Relaxed structures from a DFT study of an adlayer of SiF on Rh(111)

They can include metastable forms and reference structures, such as a clean host or a free molecule. Learned potentials proposed many of the starting structures, and made any amorphous part.

A slab (F8Rh64Si8), relaxed in rev-vdW-DF2 with the first 32 atoms held:
80
Lattice="10.7803 0 0 -5.3901 9.336 0 0 0 25" pbc="T T F"
Rh 0 1.556 6
Rh 2.695 1.556 6
Rh 5.39 1.556 6
Rh 8.085 1.556 6
Rh -1.347 3.89 6
Rh 1.347 3.89 6
Rh 4.043 3.89 6
Rh 6.738 3.89 6
Rh -2.695 6.224 6
Rh 0 6.224 6
Rh 2.695 6.224 6
Rh 5.39 6.224 6
Rh -4.043 8.558 6
Rh -1.348 8.558 6
Rh 1.348 8.558 6
Rh 4.043 8.558 6
Rh 1.347 0.778 8.2
Rh 4.043 0.778 8.2
Rh 6.738 0.778 8.2
Rh 9.433 0.778 8.2
Rh 0 3.112 8.2
Rh 2.695 3.112 8.2
Rh 5.39 3.112 8.2
Rh 8.085 3.112 8.2
Rh -1.347 5.446 8.2
Rh 1.347 5.446 8.2
Rh 4.043 5.446 8.2
Rh 6.738 5.446 8.2
Rh -2.695 7.78 8.2
Rh 0 7.78 8.2
Rh 2.695 7.78 8.2
Rh 5.39 7.78 8.2
Rh 5.399 0.006 10.384
Rh -1.344 2.333 10.385
Rh 1.349 2.336 10.382
Rh 4.037 2.338 10.376
Rh 6.748 2.32 10.381
Rh 0.002 4.662 10.377
Rh 2.7 4.679 10.377
Rh 5.394 4.662 10.352
Rh 8.078 4.667 10.366
Rh -4.042 7.011 10.386
Rh -1.352 7.006 10.374
Rh 1.344 7.005 10.367
Rh 4.048 7.007 10.377
Rh -2.691 9.335 10.382
Rh 2.71 9.321 10.411
Rh 5.386 9.331 10.388
Rh 5.423 6.172 12.543
Rh 2.676 1.549 12.613
Rh 8.085 1.56 12.599
Rh 1.375 3.898 12.596
Rh 4.044 3.939 12.593
Rh 6.697 3.875 12.575
Rh -0.044 6.201 12.567
Rh -1.344 8.564 12.58
Rh -0.006 1.585 12.67
Rh 5.382 1.562 12.714
Rh -1.361 3.882 12.689
Rh -2.703 6.228 12.698
Rh 2.663 6.186 12.668
Rh -4.029 8.56 12.717
Rh 1.324 8.571 12.693
Rh 4.032 8.542 12.785
Si 6.823 0.831 14.334
Si 3.935 2.43 14.285
Si 0.09 3.215 14.317
Si 7.951 4.599 14.303
Si 4.153 6.71 14.296
Si 1.176 6.923 14.289
Si -2.57 7.838 14.333
Si 0.027 0.093 14.364
F 6.874 0.839 15.93
F 3.895 2.455 15.882
F 0.117 3.243 15.912
F 7.906 4.564 15.899
F 4.237 6.605 15.889
F 1.119 6.899 15.887
F -2.508 7.85 15.928
F 0.088 0.151 15.958

A slab (F8Rh64Si8), relaxed in rev-vdW-DF2 with the first 32 atoms held:
80
Lattice="10.7803 0 0 -5.3901 9.336 0 0 0 25" pbc="T T F"
Rh 0 1.556 6
Rh 2.695 1.556 6
Rh 5.39 1.556 6
Rh 8.085 1.556 6
Rh -1.347 3.89 6
Rh 1.347 3.89 6
Rh 4.043 3.89 6
Rh 6.738 3.89 6
Rh -2.695 6.224 6
Rh 0 6.224 6
Rh 2.695 6.224 6
Rh 5.39 6.224 6
Rh -4.043 8.558 6
Rh -1.348 8.558 6
Rh 1.348 8.558 6
Rh 4.043 8.558 6
Rh 1.347 0.778 8.2
Rh 4.043 0.778 8.2
Rh 6.738 0.778 8.2
Rh 9.433 0.778 8.2
Rh 0 3.112 8.2
Rh 2.695 3.112 8.2
Rh 5.39 3.112 8.2
Rh 8.085 3.112 8.2
Rh -1.347 5.446 8.2
Rh 1.347 5.446 8.2
Rh 4.043 5.446 8.2
Rh 6.738 5.446 8.2
Rh -2.695 7.78 8.2
Rh 0 7.78 8.2
Rh 2.695 7.78 8.2
Rh 5.39 7.78 8.2
Rh 5.391 9.327 10.345
Rh 2.7 0.024 10.384
Rh 5.384 0.006 10.383
Rh -1.353 2.343 10.394
Rh 1.346 2.343 10.376
Rh 4.034 2.33 10.396
Rh 6.722 2.321 10.399
Rh -0.016 4.664 10.384
Rh 2.698 4.662 10.375
Rh 5.389 4.673 10.382
Rh 8.075 4.669 10.398
Rh -4.04 7.011 10.366
Rh -1.348 6.997 10.379
Rh 1.346 7.024 10.362
Rh 4.044 6.994 10.367
Rh 2.693 9.335 10.366
Rh -0.034 1.501 12.535
Rh 6.728 3.884 12.566
Rh 1.343 3.951 12.609
Rh 0.037 6.232 12.563
Rh 2.66 6.231 12.564
Rh -1.407 8.533 12.563
Rh 4.107 8.524 12.572
Rh -4.047 8.588 12.553
Rh 8.108 1.549 12.669
Rh 4.053 3.929 12.673
Rh -2.674 6.208 12.747
Rh 5.4 6.216 12.707
Rh 1.373 8.507 12.679
Rh 2.65 1.54 12.781
Rh 5.406 1.547 12.784
Rh -1.308 3.856 12.909
Si 1.031 2.425 14.269
Si 3.903 5.556 14.316
Si -4.033 7.169 14.311
Si -0.112 9.087 14.299
Si 2.879 9.242 14.285
Si 4.052 2.426 14.373
Si 7.843 3.067 14.35
Si -1.149 5.614 14.376
F 0.906 2.452 15.863
F 7.668 3.037 15.938
F 3.862 5.597 15.911
F -4.056 7.25 15.905
F -0.174 8.982 15.894
F 2.944 9.237 15.881
F 4.072 2.522 15.967
F -1.09 5.757 15.964

A slab (F10Rh64Si10), relaxed in rev-vdW-DF2 with the first 32 atoms held:
84
Lattice="10.7803 0 0 -5.3901 9.336 0 0 0 25" pbc="T T F"
Rh 0 1.556 6
Rh 2.695 1.556 6
Rh 5.39 1.556 6
Rh 8.085 1.556 6
Rh -1.347 3.89 6
Rh 1.347 3.89 6
Rh 4.043 3.89 6
Rh 6.738 3.89 6
Rh -2.695 6.224 6
Rh 0 6.224 6
Rh 2.695 6.224 6
Rh 5.39 6.224 6
Rh -4.043 8.558 6
Rh -1.348 8.558 6
Rh 1.348 8.558 6
Rh 4.043 8.558 6
Rh 1.347 0.778 8.2
Rh 4.043 0.778 8.2
Rh 6.738 0.778 8.2
Rh 9.433 0.778 8.2
Rh 0 3.112 8.2
Rh 2.695 3.112 8.2
Rh 5.39 3.112 8.2
Rh 8.085 3.112 8.2
Rh -1.347 5.446 8.2
Rh 1.347 5.446 8.2
Rh 4.043 5.446 8.2
Rh 6.738 5.446 8.2
Rh -2.695 7.78 8.2
Rh 0 7.78 8.2
Rh 2.695 7.78 8.2
Rh 5.39 7.78 8.2
Rh -1.338 2.334 10.34
Rh 0.004 4.67 10.349
Rh 8.072 4.67 10.338
Rh 2.692 0.008 10.395
Rh 5.386 0 10.402
Rh 1.357 2.333 10.384
Rh 4.051 2.331 10.392
Rh 6.741 2.335 10.377
Rh 2.698 4.685 10.386
Rh 5.392 4.677 10.364
Rh -1.351 7.012 10.366
Rh 1.346 7.008 10.358
Rh 4.036 7.002 10.392
Rh 6.716 6.995 10.393
Rh 2.703 9.322 10.386
Rh 5.387 9.326 10.356
Rh 8.114 1.566 12.532
Rh -0.037 6.205 12.517
Rh 0 1.574 12.61
Rh 6.767 3.845 12.648
Rh -1.332 3.882 12.587
Rh 4.03 3.877 12.609
Rh -2.682 6.218 12.612
Rh -4.031 8.555 12.644
Rh 1.326 3.914 12.692
Rh 2.648 6.205 12.723
Rh 1.351 8.562 12.713
Rh 4.037 8.587 12.725
Rh 2.71 1.56 12.809
Rh 5.443 1.554 12.781
Rh 5.398 6.212 12.756
Rh -1.34 8.528 12.78
Si 0.079 0.106 14.313
Si 7.038 0.825 14.336
Si -0.106 3.102 14.309
Si 5.388 4.496 14.316
Si -2.599 4.656 14.278
Si 1.069 6.928 14.301
Si -2.795 7.658 14.342
Si 4.107 0.76 14.436
Si 2.71 3.284 14.362
Si 3.985 7.006 14.371
F 0.165 0.177 15.908
F 7.207 0.837 15.926
F -0.184 3.078 15.903
F 5.383 4.366 15.912
F -2.526 4.668 15.875
F 0.915 6.888 15.893
F -2.903 7.578 15.933
F 4.145 0.743 16.036
F 2.723 3.433 15.954
F 3.945 7.019 15.973

A slab (F10Rh64Si10), relaxed in rev-vdW-DF2 with the first 32 atoms held:
84
Lattice="10.7803 0 0 -5.3901 9.336 0 0 0 25" pbc="T T F"
Rh 0 1.556 6
Rh 2.695 1.556 6
Rh 5.39 1.556 6
Rh 8.085 1.556 6
Rh -1.347 3.89 6
Rh 1.347 3.89 6
Rh 4.043 3.89 6
Rh 6.738 3.89 6
Rh -2.695 6.224 6
Rh 0 6.224 6
Rh 2.695 6.224 6
Rh 5.39 6.224 6
Rh -4.043 8.558 6
Rh -1.348 8.558 6
Rh 1.348 8.558 6
Rh 4.043 8.558 6
Rh 1.347 0.778 8.2
Rh 4.043 0.778 8.2
Rh 6.738 0.778 8.2
Rh 9.433 0.778 8.2
Rh 0 3.112 8.2
Rh 2.695 3.112 8.2
Rh 5.39 3.112 8.2
Rh 8.085 3.112 8.2
Rh -1.347 5.446 8.2
Rh 1.347 5.446 8.2
Rh 4.043 5.446 8.2
Rh 6.738 5.446 8.2
Rh -2.695 7.78 8.2
Rh 0 7.78 8.2
Rh 2.695 7.78 8.2
Rh 5.39 7.78 8.2
Rh 2.699 0 10.336
Rh 6.733 6.994 10.347
Rh 5.384 9.326 10.344
Rh 5.398 0.007 10.372
Rh 8.079 0.012 10.373
Rh 1.346 2.34 10.384
Rh 4.051 2.338 10.37
Rh 6.738 2.342 10.405
Rh 9.414 2.325 10.377
Rh 0 4.671 10.417
Rh 2.685 4.664 10.396
Rh 5.397 4.658 10.379
Rh 8.069 4.662 10.369
Rh -1.333 6.997 10.374
Rh 1.349 6.998 10.39
Rh 4.037 6.997 10.361
Rh 0.018 1.506 12.52
Rh -2.692 6.281 12.508
Rh 2.704 1.536 12.628
Rh 5.381 1.547 12.584
Rh -1.322 3.888 12.606
Rh 2.696 6.216 12.593
Rh 5.381 6.25 12.624
Rh 4.058 8.534 12.626
Rh -4.045 8.551 12.616
Rh -1.344 8.558 12.633
Rh 4.04 3.885 12.679
Rh 1.345 8.55 12.692
Rh 8.14 1.553 12.836
Rh 6.776 3.937 12.924
Rh -0.042 6.218 12.917
Rh 1.33 3.837 12.99
Si -0.365 2.739 14.32
Si -2.328 5.03 14.294
Si 5.423 7.806 14.305
Si -2.722 9.303 14.289
Si 6.566 2.183 14.385
Si 2.917 2.909 14.397
Si 5.216 4.844 14.369
Si 1.557 5.604 14.437
Si -0.07 7.973 14.397
Si 2.778 9.174 14.362
F -0.476 2.653 15.914
F -2.262 5.108 15.891
F 5.457 7.825 15.9
F -2.77 9.278 15.886
F 6.451 2.142 15.982
F 3.034 2.819 15.987
F 5.126 4.928 15.961
F 1.714 5.671 16.028
F -0.101 8.139 15.986
F 2.82 9.042 15.954

A slab (F10Rh64Si10), relaxed in rev-vdW-DF2 with the first 32 atoms held:
84
Lattice="10.7803 0 0 -5.3901 9.336 0 0 0 25" pbc="T T F"
Rh 0 1.556 6
Rh 2.695 1.556 6
Rh 5.39 1.556 6
Rh 8.085 1.556 6
Rh -1.347 3.89 6
Rh 1.347 3.89 6
Rh 4.043 3.89 6
Rh 6.738 3.89 6
Rh -2.695 6.224 6
Rh 0 6.224 6
Rh 2.695 6.224 6
Rh 5.39 6.224 6
Rh -4.043 8.558 6
Rh -1.348 8.558 6
Rh 1.348 8.558 6
Rh 4.043 8.558 6
Rh 1.347 0.778 8.2
Rh 4.043 0.778 8.2
Rh 6.738 0.778 8.2
Rh 9.433 0.778 8.2
Rh 0 3.112 8.2
Rh 2.695 3.112 8.2
Rh 5.39 3.112 8.2
Rh 8.085 3.112 8.2
Rh -1.347 5.446 8.2
Rh 1.347 5.446 8.2
Rh 4.043 5.446 8.2
Rh 6.738 5.446 8.2
Rh -2.695 7.78 8.2
Rh 0 7.78 8.2
Rh 2.695 7.78 8.2
Rh 5.39 7.78 8.2
Rh 2.696 0.001 10.335
Rh 6.728 6.995 10.345
Rh 5.381 9.331 10.347
Rh 5.398 0.008 10.37
Rh 8.081 0.015 10.383
Rh 1.351 2.347 10.373
Rh 4.054 2.338 10.373
Rh 6.745 2.341 10.414
Rh 9.418 2.324 10.372
Rh 0.002 4.669 10.411
Rh 2.69 4.668 10.394
Rh 5.397 4.657 10.382
Rh 8.068 4.657 10.371
Rh -1.336 6.998 10.373
Rh 1.347 6.997 10.39
Rh 4.034 6.997 10.366
Rh 0.053 1.513 12.5
Rh -2.703 6.284 12.499
Rh 2.705 1.544 12.625
Rh 5.385 1.547 12.58
Rh -1.321 3.903 12.592
Rh 2.684 6.212 12.612
Rh 5.375 6.242 12.627
Rh 4.055 8.526 12.632
Rh -4.046 8.55 12.617
Rh -1.35 8.563 12.63
Rh 4.03 3.876 12.697
Rh 1.333 8.543 12.681
Rh 8.151 1.548 12.949
Rh 1.312 3.835 12.919
Rh -0.057 6.209 12.916
Rh 6.771 3.941 12.956
Si -0.801 2.483 14.29
Si -2.286 5.067 14.292
Si 5.43 7.798 14.308
Si -2.725 9.316 14.288
Si 6.5 2.191 14.415
Si 2.816 2.936 14.397
Si 5.196 4.844 14.383
Si 1.518 5.537 14.431
Si -0.084 7.962 14.392
Si 2.745 9.071 14.379
F -0.711 2.498 15.889
F -2.221 5.143 15.89
F 5.469 7.824 15.903
F -2.769 9.288 15.884
F 6.377 2.118 16.009
F 2.938 2.83 15.985
F 5.09 4.937 15.974
F 1.659 5.62 16.023
F -0.114 8.123 15.98
F 2.773 8.931 15.97

A slab (F12Rh64Si12), relaxed in rev-vdW-DF2 with the first 32 atoms held:
88
Lattice="10.7803 0 0 -5.3901 9.336 0 0 0 25" pbc="T T F"
Rh 0 1.556 6
Rh 2.695 1.556 6
Rh 5.39 1.556 6
Rh 8.085 1.556 6
Rh -1.347 3.89 6
Rh 1.347 3.89 6
Rh 4.043 3.89 6
Rh 6.738 3.89 6
Rh -2.695 6.224 6
Rh 0 6.224 6
Rh 2.695 6.224 6
Rh 5.39 6.224 6
Rh -4.043 8.558 6
Rh -1.348 8.558 6
Rh 1.348 8.558 6
Rh 4.043 8.558 6
Rh 1.347 0.778 8.2
Rh 4.043 0.778 8.2
Rh 6.738 0.778 8.2
Rh 9.433 0.778 8.2
Rh 0 3.112 8.2
Rh 2.695 3.112 8.2
Rh 5.39 3.112 8.2
Rh 8.085 3.112 8.2
Rh -1.347 5.446 8.2
Rh 1.347 5.446 8.2
Rh 4.043 5.446 8.2
Rh 6.738 5.446 8.2
Rh -2.695 7.78 8.2
Rh 0 7.78 8.2
Rh 2.695 7.78 8.2
Rh 5.39 7.78 8.2
Rh -1.344 2.347 10.344
Rh 1.362 2.326 10.349
Rh -0.009 4.658 10.344
Rh 2.71 0.004 10.394
Rh 5.383 0.004 10.397
Rh 4.047 2.32 10.393
Rh 6.73 2.33 10.354
Rh -2.683 4.661 10.363
Rh 2.704 4.671 10.363
Rh 5.387 4.672 10.365
Rh -1.348 7.01 10.354
Rh 1.362 7.003 10.368
Rh 4.044 7.001 10.415
Rh 6.733 7.003 10.366
Rh 2.702 9.323 10.367
Rh 5.392 9.326 10.363
Rh -0.011 1.549 12.531
Rh 8.106 1.56 12.532
Rh 1.348 3.903 12.532
Rh 0.006 6.204 12.532
Rh 4.044 3.924 12.62
Rh 6.739 3.917 12.565
Rh -2.718 6.209 12.565
Rh -4.072 8.54 12.62
Rh 1.376 8.542 12.631
Rh 2.64 1.588 12.833
Rh 5.448 1.587 12.835
Rh 5.418 6.208 12.799
Rh -1.345 8.494 12.835
Rh 2.631 6.192 12.884
Rh 4.038 8.629 12.885
Rh -1.28 3.85 13.898
Si 9.439 1.457 14.408
Si 4.037 2.505 14.382
Si 7.143 2.545 14.352
Si 0.921 2.58 14.359
Si 0.761 5.101 14.41
Si 4.084 5.313 14.418
Si -1.328 6.55 14.351
Si 5.527 7.811 14.419
Si 2.571 7.851 14.446
Si -2.846 9.256 14.382
Si 0.14 9.256 14.389
Si 7.491 5.012 14.453
F 9.444 0.93 15.928
F 1.265 2.382 15.92
F 6.857 2.357 15.925
F 6.907 5.349 15.913
F 1.22 5.36 15.929
F -1.309 6.889 15.925
F 4.05 2.501 15.974
F 4.086 5.267 16.01
F 5.567 7.832 16.01
F 2.534 7.873 16.037
F -2.836 9.248 15.974
F 0.126 9.264 15.982

A slab (F12Rh64Si12), relaxed in rev-vdW-DF2 with the first 32 atoms held:
88
Lattice="10.7803 0 0 -5.3901 9.336 0 0 0 25" pbc="T T F"
Rh 0 1.556 6
Rh 2.695 1.556 6
Rh 5.39 1.556 6
Rh 8.085 1.556 6
Rh -1.347 3.89 6
Rh 1.347 3.89 6
Rh 4.043 3.89 6
Rh 6.738 3.89 6
Rh -2.695 6.224 6
Rh 0 6.224 6
Rh 2.695 6.224 6
Rh 5.39 6.224 6
Rh -4.043 8.558 6
Rh -1.348 8.558 6
Rh 1.348 8.558 6
Rh 4.043 8.558 6
Rh 1.347 0.778 8.2
Rh 4.043 0.778 8.2
Rh 6.738 0.778 8.2
Rh 9.433 0.778 8.2
Rh 0 3.112 8.2
Rh 2.695 3.112 8.2
Rh 5.39 3.112 8.2
Rh 8.085 3.112 8.2
Rh -1.347 5.446 8.2
Rh 1.347 5.446 8.2
Rh 4.043 5.446 8.2
Rh 6.738 5.446 8.2
Rh -2.695 7.78 8.2
Rh 0 7.78 8.2
Rh 2.695 7.78 8.2
Rh 5.39 7.78 8.2
Rh -1.344 2.347 10.345
Rh 1.362 2.325 10.35
Rh -0.009 4.659 10.344
Rh 2.71 0.004 10.394
Rh 5.383 0.004 10.397
Rh 4.046 2.32 10.394
Rh 6.731 2.329 10.354
Rh -2.682 4.661 10.362
Rh 2.705 4.671 10.363
Rh 5.387 4.672 10.365
Rh -1.347 7.011 10.353
Rh 1.362 7.003 10.367
Rh 4.044 7.001 10.415
Rh 6.732 7.003 10.365
Rh 2.702 9.323 10.367
Rh 5.392 9.327 10.363
Rh -0.012 1.549 12.534
Rh 8.106 1.559 12.534
Rh 1.348 3.902 12.53
Rh 0.007 6.204 12.531
Rh 4.043 3.923 12.62
Rh 6.74 3.916 12.563
Rh -2.717 6.209 12.563
Rh -4.072 8.54 12.619
Rh 1.376 8.542 12.63
Rh 2.639 1.587 12.833
Rh 5.446 1.585 12.835
Rh 5.42 6.206 12.804
Rh -1.346 8.491 12.835
Rh 2.632 6.191 12.885
Rh 4.038 8.626 12.877
Rh -1.28 3.862 13.899
Si 9.437 1.476 14.413
Si 4.035 2.503 14.382
Si 7.135 2.544 14.351
Si 0.922 2.582 14.359
Si 7.481 5.016 14.45
Si 0.768 5.104 14.408
Si 4.083 5.312 14.42
Si -1.328 6.538 14.354
Si 5.523 7.815 14.418
Si 2.575 7.854 14.444
Si -2.845 9.254 14.382
Si 0.139 9.253 14.389
F 9.44 0.935 15.928
F 1.265 2.384 15.92
F 6.851 2.363 15.925
F 6.904 5.349 15.914
F 1.222 5.361 15.93
F -1.309 6.889 15.925
F 4.048 2.499 15.974
F 4.085 5.266 16.012
F 5.563 7.838 16.009
F 2.537 7.876 16.035
F -2.836 9.246 15.974
F 0.128 9.263 15.981

A slab (F12Rh64Si12), relaxed in rev-vdW-DF2 with the first 32 atoms held:
88
Lattice="10.7803 0 0 -5.3901 9.336 0 0 0 25" pbc="T T F"
Rh 0 1.556 6
Rh 2.695 1.556 6
Rh 5.39 1.556 6
Rh 8.085 1.556 6
Rh -1.347 3.89 6
Rh 1.347 3.89 6
Rh 4.043 3.89 6
Rh 6.738 3.89 6
Rh -2.695 6.224 6
Rh 0 6.224 6
Rh 2.695 6.224 6
Rh 5.39 6.224 6
Rh -4.043 8.558 6
Rh -1.348 8.558 6
Rh 1.348 8.558 6
Rh 4.043 8.558 6
Rh 1.347 0.778 8.2
Rh 4.043 0.778 8.2
Rh 6.738 0.778 8.2
Rh 9.433 0.778 8.2
Rh 0 3.112 8.2
Rh 2.695 3.112 8.2
Rh 5.39 3.112 8.2
Rh 8.085 3.112 8.2
Rh -1.347 5.446 8.2
Rh 1.347 5.446 8.2
Rh 4.043 5.446 8.2
Rh 6.738 5.446 8.2
Rh -2.695 7.78 8.2
Rh 0 7.78 8.2
Rh 2.695 7.78 8.2
Rh 5.39 7.78 8.2
Rh 8.072 4.654 10.345
Rh 5.377 9.321 10.345
Rh 2.7 0.001 10.378
Rh 1.355 2.332 10.376
Rh 4.049 2.336 10.36
Rh 6.744 2.338 10.37
Rh 9.418 2.32 10.357
Rh 0.004 4.669 10.378
Rh 2.697 4.666 10.377
Rh 5.399 4.665 10.373
Rh -1.34 7 10.376
Rh 1.354 7.003 10.36
Rh 4.049 7.006 10.37
Rh 6.723 6.987 10.357
Rh 0.002 9.334 10.377
Rh 2.704 9.333 10.373
Rh 5.391 1.546 12.625
Rh 0.021 1.567 12.565
Rh -1.321 3.892 12.571
Rh 4.042 3.885 12.632
Rh -2.675 6.235 12.565
Rh 2.696 6.214 12.625
Rh -4.016 8.56 12.571
Rh 1.346 8.553 12.632
Rh 2.693 1.546 12.72
Rh 8.117 1.569 12.68
Rh -0.002 6.214 12.72
Rh 5.422 6.237 12.68
Rh 6.773 3.902 12.811
Rh 4.078 8.57 12.811
Rh 1.343 3.878 12.869
Rh -1.352 8.546 12.869
Si 0.26 0.147 14.293
Si -0.257 2.954 14.318
Si -2.435 4.815 14.293
Si -2.952 7.622 14.318
Si 7.988 0.016 14.367
Si 4.111 0.89 14.413
Si 6.7 2.233 14.367
Si 2.835 3.099 14.413
Si 5.293 4.684 14.367
Si 1.416 5.558 14.413
Si 4.005 6.901 14.367
Si 0.141 7.767 14.413
F 0.329 0.183 15.889
F -0.336 2.911 15.912
F -2.366 4.851 15.889
F -3.031 7.58 15.912
F 4.138 0.797 16.013
F 6.694 2.324 15.968
F 2.776 3.17 16.013
F 5.37 4.638 15.968
F 1.443 5.465 16.013
F 3.999 6.992 15.968
F 0.081 7.838 16.013
F 2.675 9.306 15.968

A slab (F13Rh64Si13), relaxed in rev-vdW-DF2 with the first 32 atoms held:
90
Lattice="10.7803 0 0 -5.3901 9.336 0 0 0 25" pbc="T T F"
Rh 0 1.556 6
Rh 2.695 1.556 6
Rh 5.39 1.556 6
Rh 8.085 1.556 6
Rh -1.347 3.89 6
Rh 1.347 3.89 6
Rh 4.043 3.89 6
Rh 6.738 3.89 6
Rh -2.695 6.224 6
Rh 0 6.224 6
Rh 2.695 6.224 6
Rh 5.39 6.224 6
Rh -4.043 8.558 6
Rh -1.348 8.558 6
Rh 1.348 8.558 6
Rh 4.043 8.558 6
Rh 1.347 0.778 8.2
Rh 4.043 0.778 8.2
Rh 6.738 0.778 8.2
Rh 9.433 0.778 8.2
Rh 0 3.112 8.2
Rh 2.695 3.112 8.2
Rh 5.39 3.112 8.2
Rh 8.085 3.112 8.2
Rh -1.347 5.446 8.2
Rh 1.347 5.446 8.2
Rh 4.043 5.446 8.2
Rh 6.738 5.446 8.2
Rh -2.695 7.78 8.2
Rh 0 7.78 8.2
Rh 2.695 7.78 8.2
Rh 5.39 7.78 8.2
Rh 4.045 2.333 10.342
Rh 6.739 2.334 10.344
Rh 0.001 9.335 10.344
Rh 1.351 2.328 10.367
Rh 9.431 2.326 10.368
Rh 0 4.668 10.373
Rh 2.702 4.668 10.367
Rh 5.391 4.679 10.377
Rh 8.079 4.667 10.37
Rh -1.35 7.008 10.37
Rh 1.353 7.008 10.368
Rh 4.057 7.009 10.388
Rh 6.73 7.007 10.389
Rh -2.705 9.33 10.377
Rh 2.706 9.329 10.379
Rh 5.391 9.321 10.389
Rh 5.396 1.552 12.465
Rh 0.008 1.606 12.602
Rh 2.714 1.59 12.644
Rh 8.079 1.587 12.647
Rh 4.023 3.856 12.645
Rh -2.646 6.195 12.596
Rh 2.657 6.192 12.601
Rh 1.317 8.547 12.648
Rh -1.361 3.874 12.71
Rh 1.371 3.876 12.715
Rh 6.765 3.854 12.654
Rh 0.007 6.243 12.711
Rh -1.304 8.552 12.654
Rh 5.394 6.18 12.793
Rh -4.002 8.577 12.794
Rh 4.016 8.573 12.799
Si 0.003 0.2 14.35
Si -3.865 6.898 14.346
Si 2.9 0.118 14.376
Si 7.886 0.114 14.376
Si 0.003 3.04 14.366
Si 5.389 4.433 14.373
Si -1.406 5.478 14.362
Si 1.414 5.479 14.366
Si 3.872 6.898 14.351
Si 3.571 2.603 14.574
Si 7.222 2.604 14.578
Si 0.005 8.776 14.577
Si 5.396 1.549 15.638
F 2.659 3.13 15.812
F 8.123 3.134 15.822
F -0.004 7.727 15.818
F 0.001 0.166 15.941
F -1.511 5.533 15.95
F -3.895 6.91 15.937
F 3.904 6.913 15.942
F -0.002 2.927 15.954
F 5.396 4.653 15.973
F 1.509 5.535 15.953
F -2.693 9.33 15.973
F 2.692 9.335 15.975
F 5.392 1.545 17.245

A slab (F13Rh64Si13), relaxed in rev-vdW-DF2 with the first 32 atoms held:
90
Lattice="10.7803 0 0 -5.3901 9.336 0 0 0 25" pbc="T T F"
Rh 0 1.556 6
Rh 2.695 1.556 6
Rh 5.39 1.556 6
Rh 8.085 1.556 6
Rh -1.347 3.89 6
Rh 1.347 3.89 6
Rh 4.043 3.89 6
Rh 6.738 3.89 6
Rh -2.695 6.224 6
Rh 0 6.224 6
Rh 2.695 6.224 6
Rh 5.39 6.224 6
Rh -4.043 8.558 6
Rh -1.348 8.558 6
Rh 1.348 8.558 6
Rh 4.043 8.558 6
Rh 1.347 0.778 8.2
Rh 4.043 0.778 8.2
Rh 6.738 0.778 8.2
Rh 9.433 0.778 8.2
Rh 0 3.112 8.2
Rh 2.695 3.112 8.2
Rh 5.39 3.112 8.2
Rh 8.085 3.112 8.2
Rh -1.347 5.446 8.2
Rh 1.347 5.446 8.2
Rh 4.043 5.446 8.2
Rh 6.738 5.446 8.2
Rh -2.695 7.78 8.2
Rh 0 7.78 8.2
Rh 2.695 7.78 8.2
Rh 5.39 7.78 8.2
Rh 4.04 2.336 10.341
Rh 6.74 2.333 10.346
Rh -0.002 9.331 10.337
Rh 1.344 2.334 10.379
Rh 9.429 2.327 10.369
Rh 0 4.671 10.407
Rh 2.691 4.671 10.375
Rh 5.395 4.68 10.367
Rh 8.08 4.667 10.372
Rh -1.344 7.004 10.391
Rh 1.348 6.987 10.361
Rh 4.054 7.004 10.39
Rh 6.724 6.996 10.37
Rh -2.708 9.324 10.37
Rh 2.714 9.329 10.369
Rh 5.381 9.319 10.368
Rh 5.406 1.546 12.481
Rh 1.353 8.558 12.548
Rh 2.722 1.537 12.645
Rh 0.008 1.579 12.6
Rh 4.061 3.859 12.6
Rh -2.651 6.224 12.594
Rh 2.687 6.215 12.623
Rh -3.998 8.591 12.64
Rh 8.082 1.575 12.671
Rh -1.355 3.886 12.678
Rh 6.772 3.862 12.651
Rh -1.331 8.589 12.707
Rh 5.417 6.208 12.816
Rh 4.011 8.595 12.832
Rh 1.385 3.868 12.881
Rh 0.012 6.295 12.883
Si 0.144 0.142 14.331
Si -3.811 7.078 14.323
Si 7.731 0.132 14.443
Si -0.156 2.959 14.372
Si 2.959 3.005 14.4
Si 5.379 4.454 14.354
Si -1.521 5.411 14.371
Si 1.476 5.547 14.438
Si 3.918 6.945 14.386
Si 7.122 2.567 14.548
Si 0.11 8.272 14.509
Si 3.616 0.575 14.567
Si 5.566 1.237 15.656
F 2.754 0.031 15.836
F 8.013 3.077 15.814
F 0.126 0.181 15.921
F -3.85 6.974 15.913
F -0.063 2.921 15.961
F 2.831 3.15 15.998
F 5.353 4.578 15.957
F -1.576 5.436 15.96
F 1.54 5.491 16.027
F 3.959 6.894 15.978
F -0.009 7.603 15.986
F 2.857 9.297 15.973
F 5.581 1.228 17.258
